Relaxed structures: P6/mmm VB2(10-11) on I-42d CuAlS2(101)

8 cells of VB2(10-11) on 3 of CuAlS2(101), with [14-5-6] along [1-3-1]; the film is strained by −0.2% and −2.0% in the plane and +0.6% along its normal. The learned potential PET-MAD placed the film on the substrate, for up to three pairs of terminations. DFT then relaxed up to 6 Å on each side of the interface, with the rest of the substrate held and the rest of the film rigid, and the same atoms of each slab alone.

The interface (24 Al, 96 B, 24 Cu, 48 S and 48 V atoms), relaxed in r2SCAN+rVV10:
240
Lattice="7.9158 5.8518 0 -7.9158 5.8518 0 0 0 43.2" pbc="T T F"
S 1.328 1.626 6.735
S -1.311 7.478 6.735
S 3.966 7.478 6.735
S -3.97 5.178 7.667
S 1.307 5.178 7.667
S 6.584 5.178 7.667
Al -3.052 3.203 7.893
Al 2.225 3.203 7.893
Al -0.414 9.055 7.893
Al 0.011 0.973 8.373
Al -2.628 6.825 8.373
Al 2.65 6.825 8.373
S -1.227 2.791 9.076
S -3.866 8.643 9.076
S 1.412 8.643 9.076
Cu -5.121 4.574 9.535
Cu 0.156 4.574 9.535
Cu 5.434 4.574 9.535
S -6.626 6.269 10.189
S -1.349 6.269 10.189
S 3.929 6.269 10.189
Cu -2.68 2.208 10.739
Cu 2.597 2.208 10.739
Cu -0.042 8.059 10.739
S -3.945 4.004 11.416
S 1.332 4.004 11.416
S -1.307 9.855 11.416
Al -2.639 5.755 11.963
Al 2.639 5.755 11.963
Al 0 11.607 11.963
S -1.285 1.663 12.552
S -3.923 7.515 12.552
S 1.354 7.515 12.552
Al 0 3.424 13.141
Al -2.639 9.276 13.141
Al 2.639 9.276 13.141
S -6.597 5.169 13.699
S -1.319 5.169 13.699
S 3.958 5.169 13.699
Cu -5.277 6.945 14.319
Cu 0 6.945 14.319
Cu 5.277 6.945 14.319
S 1.285 2.853 14.907
S -1.354 8.705 14.907
S 3.923 8.705 14.907
Cu -2.639 4.614 15.496
Cu 2.639 4.614 15.496
Cu 0 10.466 15.496
S -3.958 6.39 16.116
S 1.319 6.39 16.116
S 6.597 6.39 16.116
Al 0 2.283 16.674
Al -2.639 8.134 16.674
Al 2.639 8.134 16.674
S -1.285 4.043 17.262
S 3.993 4.043 17.262
S 1.354 9.895 17.262
Al -5.277 5.803 17.851
Al 0 5.803 17.851
Al 5.277 5.803 17.851
S 1.319 1.696 18.409
S -1.319 7.548 18.409
S 3.958 7.548 18.409
Cu -2.639 3.472 19.029
Cu 2.639 3.472 19.029
Cu 0 9.324 19.029
S -3.976 5.208 19.603
S 1.294 5.264 19.612
S 6.594 5.274 19.577
Cu -2.623 6.951 20.211
Cu 0.101 1.115 20.293
Cu 2.689 7.004 20.266
S -1.276 2.88 20.803
S -3.938 8.766 20.759
S 1.333 8.776 20.778
Al -0.062 4.722 21.334
Al 5.242 4.708 21.279
Al -5.154 4.566 21.422
S -6.385 6.364 22.03
S -1.442 6.341 22.073
S 4.02 6.448 22.081
Al -0.158 8.181 22.404
Al 2.65 2.41 22.487
Al -2.426 2.261 22.659
S -1.298 10.025 22.889
S 1.385 4.204 22.988
S -3.792 4.005 23.193
Cu 2.972 5.759 24.084
S 1.087 7.582 24.077
S -0.823 1.336 24.154
Cu -6.75 5.861 24.282
Cu -0.24 3.592 24.386
Cu -2.172 5.263 24.475
S -4.233 8.026 24.526
Cu 2.223 9.456 24.533
Cu 5.359 4.895 24.599
B 2.38 2.211 25.916
B 6.337 6.655 25.87
B -1.53 3.68 26.005
B -5.495 5.138 25.951
B 2.434 5.147 26.009
B -1.489 6.598 26.045
B 2.53 8.048 26.143
B -1.462 9.519 26.063
V 0.174 8.025 26.43
V 0.126 2.179 26.477
V 4.093 3.642 26.456
V -3.814 3.675 26.508
B 1.814 3.68 26.524
V 0.128 5.154 26.499
V -3.809 6.613 26.465
V 4.088 6.601 26.485
V 0.14 10.954 26.516
B -2.149 2.22 26.6
B -2.126 5.145 26.595
B 5.848 5.155 26.585
B -6.088 6.602 26.553
B 1.863 6.585 26.64
B -2.063 8.063 26.593
B 1.877 9.52 26.663
B 0.768 0.744 27.985
B 0.775 3.664 27.971
B -3.194 5.136 28.002
B 4.739 5.138 27.976
B 0.774 6.598 28.016
B -3.186 8.056 27.989
B 4.735 8.064 28.012
B 0.756 9.515 28.007
V 2.456 2.211 28.347
V -1.483 3.671 28.334
V -5.436 5.141 28.32
V 2.477 5.128 28.344
V -1.49 6.598 28.342
V 6.424 6.596 28.366
V 2.476 8.066 28.39
V -1.501 9.516 28.362
B 0.205 2.206 28.68
B -3.749 3.675 28.689
B 4.159 3.67 28.663
B 0.202 5.125 28.671
B -3.76 6.601 28.673
B 4.165 6.592 28.673
B 0.202 8.058 28.68
B 0.206 10.987 28.675
B -0.919 2.209 29.974
B -4.877 3.675 29.982
B 3.04 3.668 29.972
B -0.919 5.131 29.975
B -4.883 6.598 29.972
B 3.045 6.592 29.982
B -0.922 8.058 29.982
B -0.917 10.988 29.982
V 0.787 0.744 30.326
V 0.781 3.671 30.32
V -3.174 5.134 30.332
V 4.739 5.131 30.324
V 0.778 6.596 30.326
V -3.173 8.06 30.313
V 4.744 8.061 30.329
V 0.778 9.524 30.335
B 2.479 2.208 30.639
B -1.479 3.671 30.639
B -5.437 5.133 30.639
B 2.479 5.133 30.639
B -1.479 6.596 30.639
B 6.437 6.596 30.639
B 2.479 8.059 30.639
B -1.479 9.522 30.639
B 1.362 2.207 31.948
B -2.595 3.67 31.948
B -6.553 5.133 31.948
B 1.362 5.133 31.948
B -2.595 6.596 31.948
B 5.32 6.596 31.948
B 1.362 8.059 31.948
B -2.595 9.522 31.948
V -0.899 2.207 32.279
V -4.857 3.67 32.279
V 3.059 3.67 32.279
V -0.899 5.133 32.279
V -4.857 6.596 32.279
V 3.059 6.596 32.279
V -0.899 8.059 32.279
V -0.899 10.985 32.279
B 0.806 0.744 32.603
B 0.806 3.67 32.603
B -3.152 5.133 32.603
B 4.764 5.133 32.603
B 0.806 6.596 32.603
B -3.152 8.059 32.603
B 4.764 8.059 32.603
B 0.806 9.522 32.603
B -0.306 0.744 33.915
B -0.306 3.67 33.915
B -4.264 5.133 33.915
B 3.652 5.133 33.915
B -0.306 6.595 33.915
B -4.264 8.059 33.915
B 3.652 8.059 33.915
B -0.306 9.521 33.915
V 1.391 2.207 34.21
V -2.567 3.67 34.21
V -6.525 5.133 34.21
V 1.391 5.133 34.21
V -2.567 6.596 34.21
V 5.348 6.596 34.21
V 1.391 8.059 34.21
V -2.567 9.522 34.21
B -0.878 2.207 34.581
B -4.836 3.67 34.581
B 3.079 3.67 34.581
B -0.879 5.133 34.581
B -4.836 6.596 34.581
B 3.079 6.596 34.581
B -0.879 8.059 34.581
B -0.879 10.985 34.581
V -0.214 0.743 36.085
B -1.923 2.206 36.078
V -0.214 3.669 36.085
B 2.035 3.669 36.078
V -4.172 5.132 36.085
B -1.923 5.132 36.078
V 3.744 5.132 36.085
B 5.993 5.132 36.078
B -5.881 6.595 36.078
V -0.214 6.595 36.085
B 2.035 6.595 36.078
V -4.172 8.058 36.085
B -1.923 8.058 36.078
V 3.744 8.058 36.085
V -0.214 9.521 36.085
B 2.035 9.521 36.078
B 1.39 2.206 36.526
B -2.568 3.669 36.526
B -6.526 5.132 36.526
B 1.39 5.132 36.526
B -2.568 6.595 36.526
B 5.348 6.595 36.526
B 1.39 8.058 36.526
B -2.568 9.521 36.526

The strained slab of P6/mmm VB2(10-11) alone (96 B and 48 V atoms), relaxed in r2SCAN+rVV10:
144
Lattice="7.9158 5.8518 0 -7.9158 5.8518 0 0 0 24" pbc="T T F"
B 2.457 2.205 6.772
B -1.501 3.668 6.772
B -5.459 5.131 6.772
B 2.457 5.131 6.772
B -1.501 6.594 6.772
B 6.415 6.594 6.772
B 2.457 8.057 6.772
B -1.501 9.52 6.772
B -2.148 2.205 7.17
V 0.111 2.205 7.198
V -3.847 3.668 7.198
B 1.81 3.668 7.17
V 4.069 3.668 7.198
B -2.148 5.131 7.17
V 0.111 5.131 7.198
B 5.768 5.131 7.17
B -6.106 6.594 7.17
V -3.847 6.594 7.198
B 1.81 6.594 7.17
V 4.069 6.594 7.198
B -2.148 8.057 7.17
V 0.111 8.057 7.198
B 1.81 9.52 7.17
V 0.111 10.983 7.198
B 0.775 0.742 8.691
B 0.775 3.668 8.691
B -3.182 5.131 8.691
B 4.733 5.131 8.691
B 0.775 6.594 8.691
B -3.183 8.057 8.691
B 4.733 8.057 8.691
B 0.775 9.52 8.691
V 2.462 2.205 9.062
V -1.496 3.668 9.062
V -5.453 5.131 9.062
V 2.462 5.131 9.062
V -1.496 6.594 9.062
V 6.42 6.594 9.062
V 2.462 8.057 9.062
V -1.495 9.52 9.062
B 0.198 2.205 9.375
B -3.76 3.668 9.375
B 4.155 3.668 9.375
B 0.197 5.131 9.375
B -3.76 6.594 9.375
B 4.155 6.594 9.375
B 0.198 8.057 9.375
B 0.198 10.983 9.375
B -0.922 2.205 10.678
B -4.88 3.668 10.678
B 3.036 3.668 10.678
B -0.922 5.131 10.678
B -4.88 6.594 10.678
B 3.036 6.594 10.678
B -0.922 8.057 10.678
B -0.922 10.983 10.678
V 0.778 0.742 11.026
V 0.778 3.668 11.026
V -3.18 5.131 11.026
V 4.736 5.131 11.026
V 0.778 6.594 11.026
V -3.18 8.057 11.026
V 4.735 8.057 11.026
V 0.778 9.52 11.026
B 2.475 2.205 11.341
B -1.482 3.668 11.341
B -5.44 5.131 11.341
B 2.475 5.131 11.341
B -1.482 6.594 11.341
B 6.433 6.594 11.341
B 2.476 8.057 11.341
B -1.482 9.52 11.341
B 1.359 2.205 12.65
B -2.599 3.668 12.65
B -6.557 5.131 12.65
B 1.359 5.131 12.65
B -2.599 6.594 12.65
B 5.317 6.594 12.65
B 1.359 8.057 12.65
B -2.599 9.52 12.65
V -0.902 2.205 12.981
V -4.86 3.667 12.981
V 3.056 3.667 12.981
V -0.902 5.13 12.981
V -4.86 6.593 12.981
V 3.055 6.593 12.981
V -0.902 8.056 12.981
V -0.902 10.982 12.981
B 0.803 0.742 13.305
B 0.803 3.668 13.305
B -3.155 5.131 13.305
B 4.76 5.131 13.305
B 0.802 6.594 13.305
B -3.155 8.057 13.305
B 4.76 8.057 13.305
B 0.803 9.52 13.305
B -0.309 0.742 14.617
B -0.309 3.667 14.617
B -4.267 5.13 14.617
B 3.649 5.13 14.617
B -0.309 6.593 14.617
B -4.267 8.056 14.617
B 3.649 8.056 14.617
B -0.309 9.519 14.617
V 1.387 2.205 14.912
V -2.571 3.667 14.912
V -6.529 5.13 14.912
V 1.387 5.13 14.912
V -2.571 6.593 14.912
V 5.345 6.593 14.912
V 1.387 8.056 14.912
V -2.571 9.519 14.912
B -0.882 2.205 15.283
B -4.84 3.668 15.283
B 3.076 3.668 15.283
B -0.882 5.131 15.283
B -4.84 6.594 15.283
B 3.076 6.594 15.283
B -0.882 8.057 15.283
B -0.882 10.983 15.283
V -0.217 0.741 16.787
B -1.926 2.204 16.78
V -0.217 3.667 16.787
B 2.031 3.667 16.78
V -4.175 5.13 16.787
B -1.926 5.13 16.78
V 3.741 5.13 16.787
B 5.989 5.13 16.78
B -5.884 6.593 16.78
V -0.217 6.593 16.787
B 2.031 6.593 16.78
V -4.175 8.056 16.787
B -1.926 8.056 16.78
V 3.741 8.056 16.787
V -0.217 9.519 16.787
B 2.031 9.519 16.78
B 1.387 2.204 17.228
B -2.571 3.667 17.228
B -6.529 5.13 17.228
B 1.387 5.13 17.228
B -2.571 6.593 17.228
B 5.345 6.593 17.228
B 1.387 8.056 17.228
B -2.571 9.519 17.228

The interface (24 Al, 96 B, 24 Cu, 48 S and 48 V atoms), relaxed in r2SCAN+rVV10:
240
Lattice="7.9158 5.8518 0 -7.9158 5.8518 0 0 0 43.2" pbc="T T F"
S -1.652 3.98 6.66
S 3.625 3.98 6.66
S 0.986 9.832 6.66
Cu -0.097 2.683 7.27
Cu -2.736 8.535 7.27
Cu 2.542 8.535 7.27
Cu -5.603 5.254 7.898
Cu -0.326 5.254 7.898
Cu 4.951 5.254 7.898
S 1.429 1.525 8.199
S -1.209 7.377 8.199
S 4.068 7.377 8.199
Al -2.554 3.387 8.603
Al 2.724 3.387 8.603
Al 0.085 9.239 8.603
S -3.888 5.112 9.316
S 1.389 5.112 9.316
S 6.666 5.112 9.316
Al -0.009 1.062 9.898
Al -2.648 6.914 9.898
Al 2.629 6.914 9.898
S -1.331 2.801 10.455
S -3.969 8.653 10.455
S 1.308 8.653 10.455
Cu -5.279 4.571 11.059
Cu -0.001 4.571 11.059
Cu 5.276 4.571 11.059
S -6.631 6.326 11.654
S -1.354 6.326 11.654
S 3.923 6.326 11.654
Cu -2.639 2.234 12.243
Cu 2.639 2.234 12.243
Cu 0 8.086 12.243
S -3.958 4.01 12.863
S 1.319 4.01 12.863
S -1.319 9.862 12.863
Al -2.639 5.755 13.421
Al 2.639 5.755 13.421
Al 0 11.607 13.421
S -1.285 1.663 14.009
S -3.923 7.515 14.009
S 1.354 7.515 14.009
Al 0 3.424 14.598
Al -2.639 9.276 14.598
Al 2.639 9.276 14.598
S -6.597 5.169 15.156
S -1.319 5.169 15.156
S 3.958 5.169 15.156
Cu -5.277 6.945 15.776
Cu 0 6.945 15.776
Cu 5.277 6.945 15.776
S 1.285 2.853 16.364
S -1.354 8.705 16.364
S 3.923 8.705 16.364
Cu -2.639 4.614 16.953
Cu 2.639 4.614 16.953
Cu 0 10.466 16.953
S -3.958 6.39 17.573
S 1.319 6.39 17.573
S 6.597 6.39 17.573
Al 0 2.283 18.131
Al -2.639 8.134 18.131
Al 2.639 8.134 18.131
S -1.285 4.043 18.72
S 3.993 4.043 18.72
S 1.354 9.895 18.72
Al -5.274 5.817 19.294
Al 0.011 5.785 19.306
Al 5.263 5.815 19.292
S 3.967 7.583 19.845
S 1.325 1.716 19.855
S -1.32 7.502 19.892
Cu -2.584 3.47 20.526
Cu -0.026 9.295 20.479
Cu 2.733 3.416 20.555
S 6.525 5.22 21.05
S -3.959 5.252 21.021
S 1.276 5.156 21.059
Cu 2.452 7.075 21.466
Cu -0.113 1.194 21.558
Cu -2.404 6.872 21.851
S -3.798 8.64 22.284
S -1.361 2.917 22.402
S 1.173 8.736 22.383
Al -5.461 4.707 22.618
Al 5.056 4.79 22.717
Al 0.022 4.637 22.879
S 3.783 6.53 23.219
S -6.68 6.408 23.255
S -1.072 6.403 23.727
Al -2.887 2.358 24.039
Al -5.056 7.784 24.017
S 1.707 3.899 24.288
S -3.957 4.399 24.26
Al 0.663 7.752 24.452
S 6.3 4.69 24.643
B 1.034 3.292 25.969
B 4.983 4.71 26.001
B -2.875 4.69 26.069
B -6.757 6.183 26.09
B 1.108 6.184 26.139
B -2.896 7.635 26.099
B 5.069 7.639 26.116
B 1.12 9.09 26.104
V -5.107 4.685 26.531
V 2.735 4.701 26.533
V -1.227 6.184 26.461
V 6.743 6.155 26.532
V 2.733 7.624 26.547
V -1.195 9.095 26.524
B 0.518 1.79 26.557
V -1.215 3.246 26.568
B 4.437 6.17 26.633
V -5.13 7.601 26.597
B -3.483 9.097 26.623
B 0.566 10.575 26.645
B 0.465 4.724 26.682
B -3.442 6.167 26.656
B 0.477 7.633 26.71
B -3.434 3.232 26.753
B -0.54 1.791 28.043
B -0.564 10.556 28.043
B 3.38 3.252 28.058
B -0.591 4.713 28.063
B -4.526 6.156 28.076
B 3.391 6.16 28.056
B -0.603 7.62 28.074
B 3.38 9.09 28.088
V 1.124 3.247 28.435
V 5.072 4.717 28.408
V -6.792 6.161 28.447
V 1.113 6.166 28.414
V -2.822 7.631 28.425
V 5.102 7.625 28.395
V 1.123 9.091 28.393
V -2.826 4.7 28.466
B -1.129 3.237 28.749
B 2.815 4.705 28.747
B 6.787 6.17 28.731
B -5.094 7.631 28.747
B 2.806 7.619 28.729
B -1.151 9.101 28.732
B -5.092 4.703 28.757
B -1.152 6.165 28.751
B -2.259 3.237 30.048
B 1.694 4.703 30.045
B 5.654 6.164 30.036
B 1.691 7.629 30.041
B -2.267 9.097 30.041
B 1.701 1.782 30.053
B -6.223 4.701 30.051
B -2.263 6.167 30.056
V -0.562 1.776 30.391
V 3.4 3.242 30.396
V -0.556 4.708 30.401
V -4.519 6.167 30.405
V 3.39 6.168 30.391
V -0.562 7.628 30.401
V 3.39 9.09 30.393
V -0.561 10.555 30.38
B 1.135 3.241 30.708
B -2.823 4.704 30.708
B 5.093 4.704 30.708
B -6.781 6.167 30.708
B 1.135 6.167 30.708
B -2.823 7.63 30.708
B 5.093 7.63 30.708
B 1.135 9.092 30.708
B 0.018 0.315 32.017
B 0.018 3.24 32.017
B -3.94 4.703 32.017
B 3.976 4.703 32.017
B 0.018 6.166 32.017
B -3.94 7.629 32.017
B 3.976 7.629 32.017
B 0.018 9.092 32.017
V 1.715 1.777 32.348
V -2.243 3.24 32.348
V -6.201 4.703 32.348
V 1.715 4.703 32.348
V -2.243 6.166 32.348
V 5.673 6.166 32.348
V 1.715 7.629 32.348
V -2.243 9.092 32.348
B -0.538 1.778 32.672
B 3.42 3.24 32.672
B -0.538 4.704 32.672
B -4.496 6.166 32.672
B 3.42 6.166 32.672
B -0.538 7.629 32.672
B 3.42 9.092 32.672
B -0.538 10.555 32.672
B -1.65 1.777 33.984
B 2.308 3.24 33.984
B -1.65 4.703 33.984
B 6.266 4.703 33.984
B -5.608 6.166 33.984
B 2.308 6.166 33.984
B -1.65 7.629 33.984
B 2.308 9.092 33.984
V 0.046 0.314 34.279
V 0.046 3.24 34.279
V -3.912 4.703 34.279
V 4.004 4.703 34.279
V 0.046 6.166 34.279
V -3.912 7.629 34.279
V 4.004 7.629 34.279
V 0.046 9.092 34.279
B 1.735 1.777 34.65
B -2.223 3.24 34.65
B -6.181 4.703 34.65
B 1.735 4.703 34.65
B -2.223 6.166 34.65
B 5.693 6.166 34.65
B 1.735 7.629 34.65
B -2.223 9.092 34.65
B 0.691 1.776 36.147
B -3.267 3.239 36.147
B 0.691 4.702 36.147
B -3.267 6.165 36.147
B 4.649 6.165 36.147
B 0.691 7.628 36.147
B -3.267 9.091 36.147
B 0.691 10.554 36.147
V -1.558 1.776 36.154
V 2.4 3.239 36.154
V -1.558 4.702 36.154
V 6.358 4.702 36.154
V -5.516 6.165 36.154
V 2.4 6.165 36.154
V -1.558 7.628 36.154
V 2.4 9.091 36.154
B 0.046 0.313 36.595
B 0.046 3.239 36.595
B -3.912 4.702 36.595
B 4.004 4.702 36.595
B 0.046 6.165 36.595
B -3.912 7.628 36.595
B 4.004 7.628 36.595
B 0.046 9.091 36.595
